Relaxed structures: amorphous SiO2/HfO2 with an oxide layer of 50% Gd and 50% Mg

Each slab has the added oxide between SiO2 below and HfO2 above. Learned potentials melted, quenched and relaxed it. DFT then relaxed only its middle, for up to 12 steps.

A slab (Gd4Hf24Mg4O106Si24), relaxed in r2SCAN:
162
Lattice="10.5 0 0 0 10.5 0 0 0 28" pbc="T T F"
O 1.267 0.123 5.096
O 0.49 7.967 5.201
O 6.557 0.323 5.291
O 2.345 2.781 5.268
O 9.202 10.196 5.337
O 3.813 0.568 5.408
O 9.549 5.747 5.589
Si 2.338 1.19 5.726
O 5.148 8.707 5.697
Si 0.176 9.542 5.668
O 1.743 5.409 5.753
O 7.135 4.186 5.914
O 4.388 4.452 5.981
Si 0.481 6.482 5.986
O 7.004 6.656 6.01
Si 5.132 10.328 5.953
Si 2.765 4.144 6.123
Si 7.849 10.387 6.221
Si 8.097 5.47 6.29
Si 6.256 7.944 6.628
Si 5.749 4.013 6.805
O 7.51 8.94 6.892
O 1.971 1.234 7.309
O 0.181 9.492 7.282
O 5.652 2.505 7.359
O 7.8 0.941 7.483
O 5.297 0.058 7.579
O 0.517 6.892 7.56
O 2.685 3.723 7.694
O 8.501 5.274 7.865
O 5.387 7.601 7.959
Si 6.307 1.23 8.13
O 5.978 4.854 8.195
Si 2.272 2.344 8.439
Si 0.326 8.301 8.351
Si 7.38 5.07 8.98
O 0.951 2.617 9.346
O 9.446 8.341 9.268
O 3.487 1.955 9.45
O 1.51 8.697 9.39
Si 5.979 7.484 9.49
O 6.37 1.345 9.724
O 7.223 6.466 9.709
O 6.76 8.862 9.796
O 7.744 3.976 10.094
Si 8.345 8.854 10.381
O 4.37 4.152 10.491
O 8.482 0.005 10.648
O 4.915 6.81 10.558
O 1.523 0.582 10.778
Si 1.573 9.456 10.834
Si 1.055 2.117 10.886
Si 3.819 2.668 10.882
Si 7.143 0.859 11.085
Si 4.803 5.411 11.41
O 2.312 2.955 11.593
O 2.913 8.984 11.593
O 10.277 2.53 11.745
Si 7.46 3.84 11.686
O 8.279 7.996 11.744
O 0.295 9.113 11.754
O 4.577 1.844 11.983
O 7.395 2.251 11.95
O 6.193 4.808 12.137
O 6.417 10.399 12.147
O 8.693 4.425 12.581
O 3.714 5.639 12.578
Mg 2.857 7.409 12.842
O 0.669 4.864 12.92
Gd 4.259 10.275 12.886
Si 10.118 3.638 12.95
Mg 7.662 9.201 13.246
Mg 2.488 4.215 13.314
Gd 9.601 6.664 13.304
Si 0.396 9.165 13.432
O 1.156 7.731 13.67
O 1.005 0.077 13.921
O 9.409 8.869 13.941
O 4.125 8.21 13.965
O 10.188 2.903 14.347
O 6.408 7.024 14.421
O 6.236 9.616 14.508
O 3.993 0.416 14.907
O 3.514 3.887 14.89
Gd 5.602 5.025 14.853
Si 5.46 8.246 14.876
Gd 6.279 1.358 14.984
O 7.061 3.424 15.068
O 8.484 0.734 15.198
O 9.056 6.283 15.249
Hf 10.479 1.166 15.341
O 1.73 1.803 16.448
O 5.002 8.189 16.445
O 10.402 10.013 16.542
Hf 3.155 0.307 16.706
O 4.384 5.444 16.734
O 4.348 2.062 16.795
O 6.937 5.36 16.778
O 1.898 5.566 16.771
O 2.339 8.895 16.801
Hf 8.092 3.527 16.893
Hf 3.086 3.702 16.9
O 6.989 1.677 17.021
Hf 8.434 6.856 16.977
O 7.63 8.809 17.001
O 9.589 2.127 17.147
Hf 3.218 7.14 17.226
Hf 8.523 0.162 17.338
O 9.38 4.919 17.622
O 10.096 7.369 17.952
O 4.698 10.43 18.041
Hf 0.636 5.512 18.32
Hf 5.978 8.789 18.304
Hf 0.691 9.133 18.257
Mg 0.651 1.769 18.442
Hf 5.565 1.841 18.422
Hf 5.682 5.375 18.393
O 1.658 3.672 18.579
O 4.487 3.696 18.553
O 1.991 0.195 18.706
O 7.079 3.576 18.701
O 4.61 7.162 18.674
O 7.157 7.01 18.778
O 1.936 7.157 18.817
O 9.791 10.472 18.844
O 7.055 0.06 18.864
O 0.727 1.863 20.434
O 5.973 1.869 20.439
O 0.718 5.367 20.438
O 5.97 5.363 20.424
O 0.72 8.858 20.44
O 5.973 8.859 20.433
O 3.251 1.861 20.633
O 8.5 1.865 20.627
O 3.244 5.363 20.626
O 8.498 5.366 20.637
O 3.248 8.861 20.627
O 8.499 8.867 20.64
Hf 2.136 0.111 20.919
Hf 7.387 0.115 20.923
Hf 2.135 3.612 20.917
Hf 7.384 3.616 20.918
Hf 2.13 7.112 20.921
Hf 7.386 7.114 20.918
Hf 4.719 1.863 22.022
Hf 9.97 1.865 22.016
Hf 4.721 5.362 22.009
Hf 9.969 5.364 22.025
Hf 4.719 8.86 22.015
Hf 9.971 8.864 22.027
O 0.764 0.114 22.39
O 3.573 0.111 22.446
O 6.012 0.112 22.39
O 0.764 3.616 22.389
O 3.573 3.614 22.443
O 6.013 3.619 22.39
O 8.822 3.613 22.447
O 0.763 7.115 22.399
O 3.572 7.112 22.442
O 6.012 7.109 22.386
O 8.824 0.121 22.451
O 8.821 7.115 22.452

A slab (Gd4Hf24Mg4O106Si24), relaxed in r2SCAN:
162
Lattice="10.5 0 0 0 10.5 0 0 0 29" pbc="T T F"
O 7.506 3.908 5.307
O 5.923 6.235 5.497
O 10.264 2.8 5.584
Si 8.931 3.667 6.093
O 4.933 3.802 6.14
Si 6.281 4.722 6.068
O 3.517 6.931 6.125
O 5.306 8.948 6.138
O 1.143 0.468 6.214
O 2.437 2.69 6.221
O 4.754 1.205 6.432
O 9.44 5.187 6.403
Si 5.055 7.336 6.362
Si 0.943 2.064 6.5
O 1.452 8.335 6.62
Si 3.985 2.627 6.769
O 1.377 5.684 6.945
Si 2.263 7.018 7.129
Si 4.836 10.209 7.097
Si 1.723 9.815 7.199
O 8.547 2.899 7.476
O 3.308 9.922 7.524
O 6.855 5.044 7.557
Si 10.419 5.594 7.624
O 5.298 7.05 7.949
O 0.447 2.175 8.069
O 3.798 2.827 8.373
O 10.167 6.987 8.401
O 5.816 10.239 8.403
Si 6.586 6.3 8.542
O 7.691 7.498 8.607
O 1.031 9.946 8.621
Si 9.658 3 8.654
O 2.628 7.058 8.709
O 10.247 4.505 8.806
Si 9.069 7.665 9.36
O 9.296 9.22 9.645
Si 3.669 2.449 9.98
O 9.164 2.415 10.044
Si 0.311 9.64 9.997
Si 5.662 10.457 10.005
O 6.723 5.707 10.102
O 4.472 1.039 10.183
Si 2.035 7.099 10.217
O 2.15 2.027 10.493
O 1.043 8.325 10.593
O 7.05 0.444 10.694
O 9.057 6.836 10.733
O 1.66 5.665 10.77
O 5.311 9.047 10.778
O 4.084 3.649 10.942
O 0.242 0.349 11.043
Si 7.945 5.799 11.216
O 3.343 7.434 11.158
Si 9.179 2.913 11.572
O 8.667 4.417 11.593
Si 1.199 1.49 11.668
Si 4.433 8.347 11.943
Gd 3.287 5.276 12.137
O 0.213 2.771 12.204
Si 7.09 0.861 12.279
O 8.239 2.013 12.494
O 5.672 1.42 12.668
O 7.5 6.35 12.665
O 5.029 6.981 12.713
O 1.838 0.911 13.01
O 3.922 9.315 13.065
O 7.539 10.132 13.244
Si 6.191 6.225 13.549
O 5.64 4.666 13.589
Gd 3.958 0.872 13.749
O 1.853 5.498 13.843
Mg 0.962 3.849 14.217
O 9.229 8.534 14.531
Si 8.331 9.878 14.653
O 9.165 0.767 15.025
O 2.189 2.586 14.977
Si 5.557 3.86 15.034
O 6.396 6.744 15.043
O 5.01 2.354 15.065
Gd 0.946 0.624 15.282
Gd 1.412 7.036 15.395
Mg 8.601 2.606 15.623
O 10.257 3.702 15.728
Mg 8.053 7.554 15.714
O 6.994 3.835 15.793
O 4.262 4.588 15.779
O 7.236 9.474 15.847
O 3.369 7.823 15.866
O 3.284 0.48 16.016
O 0.856 9.068 16.182
Mg 4.819 6.547 16.25
Hf 3.462 2.757 16.479
Hf 3.587 9.323 17.174
O 1.139 5.929 17.334
O 1.001 0.712 17.529
O 8.78 7.997 17.495
O 8.642 2.753 17.563
O 5.739 5.572 17.648
Hf 10.46 4.15 17.723
O 5.127 8.062 17.743
O 5.322 0.021 17.755
O 8.726 5.291 17.758
O 8.766 0.024 17.898
O 5.052 2.852 17.879
O 2.045 3.163 17.903
Hf 7.039 9.401 17.946
Hf 6.996 4.051 17.997
Hf 10.496 9.409 17.994
O 2.244 8.588 18.466
Hf 5.349 1.408 19.213
Hf 1.548 1.627 19.206
Hf 8.753 1.559 19.231
Hf 5.432 6.688 19.225
Hf 1.653 6.755 19.183
Hf 8.792 6.759 19.182
O 10.401 2.816 19.328
O 7.086 7.948 19.386
O 10.453 7.961 19.405
O 7.025 2.679 19.488
O 3.421 0.76 19.563
O 3.502 5.964 19.6
O 7.002 0.177 19.685
O 7.04 5.404 19.73
O 0.052 5.453 19.651
O 0.03 0.241 19.752
O 1.747 6.693 21.337
O 5.244 6.697 21.337
O 8.751 6.694 21.34
O 1.748 1.446 21.353
O 5.249 1.45 21.353
O 8.749 1.445 21.354
O 1.748 4.164 21.538
O 5.249 4.168 21.54
O 8.752 4.164 21.536
O 1.747 9.419 21.544
O 5.249 9.422 21.548
O 8.747 9.418 21.544
Hf 3.498 0.032 21.835
Hf 6.999 0.034 21.838
Hf 10.498 0.032 21.836
Hf 0 5.28 21.819
Hf 3.498 5.28 21.819
Hf 7.001 5.28 21.817
Hf 1.748 2.696 22.936
Hf 5.25 2.698 22.935
Hf 8.751 2.698 22.935
Hf 1.747 7.939 22.926
Hf 5.247 7.94 22.926
Hf 8.748 7.942 22.928
O 0.001 1.399 23.312
O 3.499 1.398 23.311
O 6.999 1.401 23.312
O 0.001 6.644 23.296
O 3.496 6.643 23.294
O 6.996 6.645 23.29
O 3.497 3.841 23.352
O 7.002 3.843 23.35
O 10.498 3.842 23.354
O 3.496 9.084 23.356
O 6.999 9.086 23.359
O 10.496 9.086 23.358

A slab (Gd4Hf24Mg4O106Si24), relaxed in r2SCAN:
162
Lattice="10.5 0 0 0 10.5 0 0 0 29" pbc="T T F"
O 0.204 5.249 5.436
O 2.096 7.242 5.57
O 9.776 2.42 5.691
O 7.091 1.838 5.837
O 10 7.893 5.792
O 7.37 8.236 5.775
O 4.869 7.239 5.906
O 8.949 10.359 5.9
Si 0.604 6.722 6.057
Si 8.625 1.405 6.323
Si 10.411 3.842 6.273
O 4.255 3.054 6.441
Si 3.409 7.758 6.414
Si 8.78 8.806 6.373
O 3.461 9.398 6.439
Si 6.324 7.329 6.627
Si 5.748 2.313 6.724
O 7.015 5.874 6.816
O 1.421 3.504 6.856
O 5.224 0.851 7.245
O 9.135 4.276 7.186
O 2.651 1.291 7.432
Si 2.862 2.906 7.363
Si 3.783 0.12 7.47
O 6.499 3.457 7.596
Si 7.624 4.631 7.64
O 0.657 6.54 7.674
O 3.221 7.095 7.893
O 8.755 1.414 7.966
O 8.639 8.682 8.022
O 6.136 8.044 8.091
Si 1.826 6.92 8.716
O 3.176 3.6 8.821
O 3.758 9.966 8.931
Si 7.291 8.768 8.981
O 7.843 4.937 9.204
O 7.026 10.352 9.229
Si 8.302 0.903 9.435
O 1.744 8.382 9.551
O 1.705 5.856 9.871
O 5.617 3.612 10.008
O 7.805 2.273 10.129
Si 3.062 9.176 10.114
O 9.448 0.142 10.231
Si 4.032 3.439 10.229
Si 7.228 3.771 10.234
O 7.031 8.048 10.435
O 3.662 1.962 10.825
O 4.26 8.304 10.751
O 2.356 10.203 11.216
Si 0.906 6.03 11.311
O 10.133 7.091 11.381
Si 5.712 7.917 11.384
O 3.796 4.474 11.47
Gd 10.395 9.234 11.54
O 7.573 4.231 11.731
O 0.51 4.557 11.714
O 5.589 6.402 11.932
Si 3.037 1.026 11.968
O 2.011 6.792 12.252
Si 4.696 5.226 12.592
O 5.918 8.905 12.666
O 1.95 1.803 12.869
O 4.179 0.423 12.95
O 8.746 9.445 13.044
Si 7.366 3.825 13.292
Mg 10.338 4.507 13.403
O 5.745 4.275 13.502
Si 4.801 9.566 13.643
O 7.603 2.297 13.717
O 0.763 8.697 13.706
O 3.726 5.661 13.808
O 8.463 4.77 14.058
O 3.674 8.54 14.071
Hf 2.2 7.125 14.172
Gd 9.083 7.42 14.159
Si 1.391 2.032 14.405
Gd 8.086 0.342 14.52
O 0.319 0.767 14.544
O 0.306 6.138 14.541
O 0.519 3.32 14.713
O 5.631 10.226 14.918
Si 0.468 9.691 14.967
O 2.735 2.066 15.383
Gd 4.076 4.398 15.619
O 9.537 9.267 15.585
Mg 9.511 4.857 15.896
O 1.795 9.53 15.857
O 5.447 2.578 16.04
O 2.665 6.324 16.038
Hf 4.438 0.939 16.121
O 8.249 6.565 16.059
O 8.133 0.91 17.262
O 8.141 4.151 17.343
O 5.468 4.866 17.297
O 2.912 4.143 17.495
O 0.33 4.494 17.48
O 5.634 0.688 17.643
Hf 7.087 6.09 17.561
O 6.177 7.875 17.627
O 3.058 0.805 17.721
O 0.498 0.924 17.658
Hf 6.961 2.478 17.712
O 0.67 7.775 17.672
Hf 1.784 6.016 17.787
Hf 1.704 9.643 17.829
Mg 6.893 9.71 18.036
Hf 1.863 2.506 18.076
O 3.302 8.702 18.28
O 8.571 6.206 18.947
O 8.614 9.417 18.919
Hf 9.513 0.78 18.97
Hf 9.563 4.304 19.072
Hf 4.399 4.382 19.089
O 3.325 6.14 19.061
Hf 4.785 7.791 19.126
O 8.482 2.519 19.218
Hf 9.811 7.816 19.157
Mg 4.491 0.978 19.268
O 5.824 2.777 19.36
O 0.491 2.722 19.534
O 3.236 2.676 19.456
O 0.521 6.024 19.586
O 5.851 5.997 19.565
O 0.568 9.606 19.565
O 5.683 9.552 19.641
O 4.601 0.846 21.201
O 9.853 0.847 21.199
O 4.601 4.346 21.202
O 9.852 4.345 21.197
O 4.602 7.845 21.198
O 9.851 7.851 21.198
O 7.13 0.843 21.399
O 1.88 0.85 21.394
O 1.88 4.349 21.396
O 7.128 4.343 21.396
O 7.129 7.847 21.397
O 1.879 7.851 21.391
Hf 0.766 2.599 21.682
Hf 6.014 2.593 21.685
Hf 0.766 6.101 21.679
Hf 6.015 6.095 21.684
Hf 0.763 9.6 21.68
Hf 6.015 9.596 21.685
Hf 3.349 0.847 22.785
Hf 8.603 0.845 22.787
Hf 3.352 4.348 22.787
Hf 8.602 4.344 22.783
Hf 3.349 7.849 22.782
Hf 8.602 7.848 22.785
O 2.204 2.6 23.211
O 4.646 2.596 23.159
O 7.455 2.596 23.212
O 9.897 2.599 23.155
O 2.205 6.101 23.206
O 4.648 6.1 23.158
O 7.457 6.095 23.207
O 9.898 6.1 23.152
O 2.199 9.6 23.21
O 4.64 9.596 23.153
O 7.451 9.596 23.218
O 9.893 9.6 23.155

A slab (Gd4Hf24Mg4O106Si24), relaxed in r2SCAN:
162
Lattice="10.5 0 0 0 10.5 0 0 0 29" pbc="T T F"
O 5.003 0.852 5.444
O 7.592 0.254 5.453
O 8.409 8.034 5.459
O 2.281 0.068 5.73
O 10.147 10.115 5.679
O 7.334 5.437 5.831
O 4.732 4.597 5.894
O 6.743 2.852 5.999
Si 8.635 9.6 5.981
Si 6.46 1.243 6.114
Si 3.574 0.929 6.242
O 3.147 2.494 6.197
O 2.041 4.934 6.167
O 9.927 5.965 6.264
Si 8.407 6.592 6.289
Si 6.264 4.363 6.449
Si 3.355 4.049 6.582
Si 0.918 10.482 6.628
Si 0.693 5.272 7.035
O 0.814 1.424 7.351
O 8.428 9.501 7.59
O 3.861 0.274 7.718
O 6.341 0.931 7.706
O 0.218 3.897 7.7
O 7.872 6.981 7.781
O 0.94 9.397 7.832
O 5.873 8.886 7.897
O 6.105 4.55 8.081
O 3.555 4.084 8.208
O 1.153 6.205 8.262
Si 7.405 8.448 8.286
Si 0.314 2.493 8.441
Si 5.293 10.36 8.359
O 9.287 2.164 8.834
Si 4.897 4.13 9.121
Si 0.773 9.369 9.425
O 10.435 8.02 9.717
Si 0.616 6.548 9.774
O 7.705 8.675 9.814
O 5.244 0.103 9.931
O 1.176 2.575 9.859
O 5.299 2.789 9.927
O 10.385 0.065 10.046
Si 9.255 1.254 10.208
O 4.519 5.304 10.168
O 2.223 9.181 10.157
O 9.977 5.707 10.591
O 7.888 0.6 10.717
Si 4.958 1.46 10.81
O 1.865 6.669 10.79
O 6.428 6.811 10.926
Si 7.304 8.101 11.224
Si 4.948 6.32 11.312
O 3.518 1.449 11.421
O 9.715 2.192 11.434
Si 2.467 8.076 11.359
Si 0.809 2.572 11.506
O 4.029 7.621 11.573
O 8.688 7.682 11.98
Si 9.414 6.136 12.07
O 6.532 9.216 12.084
Si 7.215 0.231 12.158
O 5.93 1.242 12.167
O 1.008 3.979 12.286
O 8.18 5.111 12.343
O 1.365 1.601 12.733
O 5.261 5.478 12.684
O 1.831 8.687 12.698
Si 6.84 5.085 13.252
O 10.402 6.595 13.254
O 8.238 0.004 13.384
Gd 10.163 8.969 13.407
Gd 3.564 0.669 13.473
O 6.452 3.64 13.772
Hf 1.614 3.257 14.092
O 3.517 2.673 14.233
Mg 4.259 4.479 14.208
O 2.409 5.046 14.431
O 7.018 6.261 14.357
Mg 1.198 6.453 14.715
O 5.434 0.496 14.968
O 1.969 0.289 15.051
O 9.05 8.531 15.23
O 1.184 8.267 15.526
Gd 7.079 9.652 15.469
Gd 6.362 2.457 15.581
O 0.299 3.217 15.64
O 5.114 4.593 15.983
Si 1.648 9.697 16.122
O 8.087 1.074 16.15
O 7.936 4.266 16.205
Hf 6.635 5.831 16.225
O 0.017 6.121 16.319
O 5.7 7.718 16.448
Hf 9.829 4.321 16.85
Hf 9.819 7.904 16.933
O 0.31 9.996 17.086
O 2.788 9.575 17.358
O 8.206 6.67 17.455
Hf 9.266 0.816 17.696
O 3.079 2.73 17.68
O 3.333 6.383 17.744
O 8.287 9.473 17.656
Mg 4.25 4.407 17.789
O 5.867 2.369 17.916
Hf 4.412 8.164 17.897
Mg 4.288 1.176 18.036
O 9.032 2.791 18.067
O 5.382 10.027 18.139
O 6.131 4.97 18.423
O 0.75 4.539 18.514
O 0.669 7.903 18.646
O 0.555 1.107 18.986
Hf 1.804 2.828 19.103
Hf 7.303 3.031 19.061
Hf 1.893 6.249 19.073
Hf 1.655 9.817 19.147
Hf 7.327 6.344 19.249
O 5.841 7.783 19.241
Hf 7.007 9.549 19.213
O 7.997 0.955 19.465
O 3.046 0.891 19.62
O 3.04 8.175 19.638
O 3.052 4.529 19.675
O 8.36 4.657 19.73
O 8.347 8.073 19.763
O 1.863 2.8 21.268
O 7.112 2.804 21.279
O 1.86 6.304 21.273
O 7.107 6.306 21.285
O 1.858 9.796 21.268
O 7.106 9.799 21.281
O 4.392 2.8 21.47
O 9.639 2.802 21.474
O 4.39 6.3 21.466
O 9.636 6.301 21.473
O 4.388 9.797 21.475
O 9.635 9.797 21.477
Hf 3.278 1.048 21.752
Hf 8.527 1.049 21.763
Hf 3.276 4.549 21.751
Hf 8.524 4.55 21.766
Hf 3.273 8.048 21.754
Hf 8.52 8.049 21.768
Hf 0.616 2.798 22.857
Hf 5.861 2.798 22.863
Hf 0.611 6.298 22.859
Hf 5.856 6.299 22.866
Hf 0.615 9.796 22.858
Hf 5.86 9.797 22.866
O 1.909 1.046 23.222
O 7.156 1.051 23.234
O 1.91 4.545 23.226
O 7.156 4.546 23.241
O 1.909 8.051 23.233
O 7.156 8.053 23.246
O 9.969 1.049 23.286
O 4.714 1.05 23.286
O 4.713 4.551 23.283
O 9.969 4.552 23.288
O 4.713 8.046 23.286
O 9.967 8.046 23.29

A slab (Gd4Hf24Mg4O106Si24), relaxed in r2SCAN:
162
Lattice="10.5 0 0 0 10.5 0 0 0 29" pbc="T T F"
O 1.678 7.81 5.335
O 2.26 10.498 5.568
O 1.025 2.388 5.778
O 1.518 5.007 5.833
O 9.948 6.637 5.8
O 4.038 8.484 5.987
O 7.526 5.428 6.106
Si 1.042 6.544 6.117
Si 2.509 8.99 6.093
Si 2.102 1.363 6.443
O 3.497 2.172 6.433
O 5.747 3.474 6.508
O 9.637 4.157 6.526
O 5.216 6.1 6.468
O 5.687 0.768 6.593
Si 0.705 3.779 6.553
Si 9.001 5.64 6.655
Si 4.978 2.168 7.047
Si 6.244 4.941 6.954
Si 4.938 7.596 6.996
O 6.199 8.6 7.268
O 2.074 9.091 7.646
O 1.365 6.654 7.716
Si 6.011 10.142 7.734
O 1.629 1.094 7.992
O 8.922 6.267 8.147
O 0.963 3.523 8.155
O 7.383 0.137 8.402
O 4.189 7.248 8.364
O 9.574 1.588 8.451
O 6.573 4.87 8.561
Si 1.471 7.997 8.641
O 4.911 2.234 8.691
Si 0.591 2.062 8.795
O 4.709 10.22 8.76
O 10.448 8.305 9.068
O 7.327 2.51 9.225
Si 8.236 1.189 9.27
Si 9.187 7.281 9.408
Si 4.676 1.008 9.74
Si 7.145 3.977 9.793
Si 3.903 7.356 9.92
O 7.774 8.019 9.878
O 2.341 7.827 10.019
O 3.211 0.776 10.322
O 0.916 1.929 10.406
O 8.626 4.306 10.374
O 4.086 5.907 10.567
O 4.974 8.403 10.586
O 9.756 6.518 10.728
O 8.363 0.741 10.808
O 5.69 0.832 10.992
O 6.021 4.099 10.971
Si 6.577 8.107 11.004
Si 1.991 1.12 11.366
Si 9.322 5.174 11.588
Si 5.259 5.398 11.576
O 6.385 6.604 11.58
O 1.588 10.164 11.947
Si 7.229 0.551 11.993
O 6.741 9.386 11.995
O 0.141 4.738 12.379
O 2.919 1.773 12.544
Gd 4.115 10.021 12.516
O 8.142 5.137 12.715
Gd 0.974 8.095 12.813
O 4.465 5.026 12.933
O 8.987 7.752 12.891
O 6.779 1.815 12.967
O 3.191 8.14 12.974
O 8.447 0.094 13.214
Mg 3.689 3.263 13.504
Mg 7.864 3.371 13.575
Si 8.831 9.09 13.758
O 5.671 7.291 14.03
O 9.631 2.822 14.229
O 1.667 6.337 14.151
Hf 7.737 6.46 14.332
Hf 3.71 6.659 14.283
O 10.323 9.505 14.281
Hf 0.359 4.631 14.439
O 5.168 10.147 14.459
O 2.149 3.599 14.577
Mg 6.099 1.304 14.778
O 6.856 4.503 14.841
O 7.764 8.654 14.876
Hf 9.545 0.974 15.027
O 9.43 5.859 15.025
O 4.883 2.784 15.217
O 4.376 5.271 15.625
Hf 5.793 8.594 15.612
Si 5.553 4.183 15.741
O 7.714 1.326 15.808
O 0.793 1.281 15.898
O 3.992 7.771 16.01
Hf 2.15 2.754 16.346
O 6.929 6.811 16.264
O 0.468 3.943 16.53
O 9.345 10.195 16.862
O 3.155 0.984 17.043
O 6.001 4.362 17.369
O 5.964 9.762 17.417
O 3.099 4.105 17.563
Hf 7.856 0.573 17.846
Gd 4.083 6.188 17.766
Gd 0.573 0.38 17.915
Hf 7.394 5.844 17.936
O 9.291 5.533 17.974
Hf 4.574 0.613 18.232
O 6.216 1.808 18.161
O 9.204 1.999 18.319
O 1.325 2.367 18.414
Hf 10.149 3.832 18.374
O 6.009 6.987 18.755
O 2.728 7.485 18.864
Hf 5.882 3.384 19.366
Hf 2.642 3.469 19.402
Mg 6.237 8.743 19.432
O 4.154 2.054 19.562
O 7.489 4.511 19.627
O 1.356 9.728 19.644
O 7.655 10.094 19.61
O 4.101 9.638 19.66
O 0.954 4.56 19.755
O 4.361 4.691 19.77
Si 2.643 8.763 19.752
O 2.586 3.377 21.434
O 6.088 3.377 21.436
O 9.588 3.379 21.438
O 2.588 8.627 21.423
O 6.085 8.63 21.424
O 9.588 8.633 21.422
O 2.587 0.654 21.618
O 6.087 0.654 21.621
O 9.587 0.658 21.619
O 2.588 5.901 21.629
O 6.088 5.902 21.627
O 9.588 5.904 21.617
Hf 0.836 4.787 21.918
Hf 4.337 4.787 21.919
Hf 7.838 4.787 21.919
Hf 0.836 10.039 21.905
Hf 4.336 10.038 21.904
Hf 7.837 10.041 21.904
Hf 2.587 2.12 23.014
Hf 6.087 2.12 23.016
Hf 9.588 2.12 23.017
Hf 2.588 7.376 23.01
Hf 6.088 7.376 23.01
Hf 9.588 7.375 23.005
O 0.837 0.97 23.436
O 4.335 0.971 23.434
O 7.837 0.971 23.438
O 0.838 3.413 23.39
O 4.336 3.413 23.389
O 7.836 3.413 23.392
O 0.833 6.226 23.44
O 4.338 6.226 23.442
O 7.841 6.227 23.439
O 0.836 8.666 23.376
O 4.335 8.667 23.377
O 7.834 8.666 23.373

A slab (Gd4Hf24Mg4O106Si24), relaxed in r2SCAN:
162
Lattice="10.5 0 0 0 10.5 0 0 0 29" pbc="T T F"
O 0.426 2.668 5.287
O 3.056 2.138 5.409
O 5.72 2.302 5.351
O 8.345 2.953 5.439
O 6.562 4.777 5.917
Si 6.883 3.196 6.047
Si 9.728 3.36 6.147
Si 4.426 1.811 6.2
Si 1.737 2.535 6.242
O 4.343 6.039 6.242
O 10.031 4.957 6.272
O 3.531 8.483 6.32
O 1.696 6.511 6.42
O 4.562 0.267 6.576
Si 3.181 6.99 6.822
O 1.871 3.975 7.011
Si 5.746 5.693 6.966
Si 0.891 5.282 7.112
O 1.403 1.349 7.319
Si 4.098 9.515 7.443
O 6.633 6.939 7.454
O 4.299 2.592 7.623
O 6.863 2.815 7.642
O 9.836 2.84 7.701
O 9.449 0.381 8.176
Si 0.095 1.511 8.274
O 5.412 4.876 8.327
O 5.341 8.984 8.332
Si 5.512 3.273 8.442
O 3.284 7.019 8.456
O 7.892 8.933 8.504
O 2.936 9.624 8.594
O 0.522 5.616 8.651
Si 6.588 8.017 8.658
Si 8.494 10.245 9.323
O 7.237 0.649 9.813
O 0.553 1.563 9.829
Mg 4.489 6.166 9.766
O 0.959 7.809 9.762
Si 2.363 8.649 9.79
O 5.543 2.785 9.931
Si 0.086 6.441 9.946
O 8.95 6.528 10.005
O 6.363 7.216 10.035
O 9.531 10.092 10.614
Si 6.201 1.514 10.762
O 1.784 9.895 10.77
O 3.504 8.038 10.873
Si 0.448 0.371 10.964
Si 7.633 6.624 11.004
O 4.994 0.66 11.32
O 0.535 5.683 11.313
O 6.984 5.354 11.647
O 4.107 5.593 11.581
O 7.058 2.325 11.848
O 8.051 7.835 12.012
O 9.314 3.878 12.208
Si 3.741 7.039 12.188
O 0.819 0.901 12.433
Gd 3.222 0.255 12.476
Si 10.318 5.054 12.634
Si 8.058 3.05 12.89
Mg 5.622 4.949 13.034
O 5.086 7.368 13.058
O 2.478 7.166 13.168
O 9.504 6.195 13.435
O 8.879 1.795 13.498
Si 8.691 7.58 13.504
O 0.956 4.5 13.678
O 6.023 9.733 13.829
O 3.016 1.885 13.929
O 7.15 3.9 13.933
O 9.554 8.827 14.008
Si 5.83 8.22 14.263
Gd 8.029 0.042 14.381
Gd 0.522 2.168 14.41
O 7.347 7.492 14.456
O 4.016 4.78 14.63
Hf 2.109 5.918 14.631
O 2.959 9.941 14.57
Si 3.28 0.953 15.266
Gd 0.928 9.243 15.488
O 0.939 7.035 15.579
O 9.922 0.45 15.661
O 5.257 7.87 15.707
O 9.557 3.145 15.754
Mg 7.77 4.232 15.799
O 4.692 1.143 15.989
O 7.323 1.159 16.12
O 1.98 1.191 16.211
Si 4.354 4.983 16.229
O 5.928 5.214 16.392
O 8.38 5.97 16.542
O 3.162 6.146 16.46
Hf 9.09 1.685 17.026
Hf 6.657 7.109 16.993
O 7.13 9.141 17.407
Hf 5.916 0.454 17.451
O 3.8 4.132 17.54
O 1.087 9.398 17.642
O 8.071 3.597 17.795
O 0.651 4.376 17.874
O 4.173 9.972 17.944
Mg 2.322 0.432 18.113
Hf 9.279 5.471 18.216
Hf 2.118 5.752 18.198
O 10.439 1.633 18.52
O 5.368 7.229 18.487
O 0.319 6.745 18.579
O 7.792 0.983 18.682
O 5.543 2.001 18.736
O 8.059 7.007 18.844
O 2.569 2.057 19.222
O 2.639 7.317 19.259
Hf 7.76 8.902 19.345
Hf 0.806 3.062 19.419
Hf 4.159 3.273 19.361
Hf 0.872 8.542 19.366
Hf 4.241 8.592 19.352
Hf 7.388 2.828 19.463
O 2.47 4.565 19.849
O 5.946 4.21 19.932
O 9.402 4.187 19.906
O 9.573 9.453 19.874
O 5.978 9.634 19.931
O 2.433 9.746 19.936
O 0.715 3.17 21.542
O 4.217 3.17 21.539
O 7.725 3.168 21.543
O 0.714 8.422 21.532
O 4.216 8.422 21.532
O 7.72 8.417 21.534
O 0.714 0.448 21.726
O 4.219 0.448 21.728
O 7.718 0.445 21.724
O 0.713 5.696 21.734
O 4.214 5.695 21.735
O 7.717 5.694 21.735
Hf 2.462 4.581 22.025
Hf 5.965 4.583 22.026
Hf 9.465 4.577 22.029
Hf 2.464 9.834 22.012
Hf 5.967 9.831 22.016
Hf 9.466 9.828 22.012
Hf 0.715 1.913 23.122
Hf 4.218 1.917 23.121
Hf 7.718 1.91 23.121
Hf 0.713 7.169 23.118
Hf 4.213 7.17 23.119
Hf 7.716 7.167 23.121
O 2.465 0.767 23.541
O 5.97 0.766 23.544
O 9.464 0.762 23.542
O 2.467 3.208 23.496
O 5.965 3.209 23.496
O 9.466 3.205 23.504
O 2.462 6.02 23.549
O 5.965 6.022 23.548
O 2.462 8.461 23.485
O 5.961 8.463 23.491
O 9.465 8.46 23.49
O 9.463 6.018 23.552
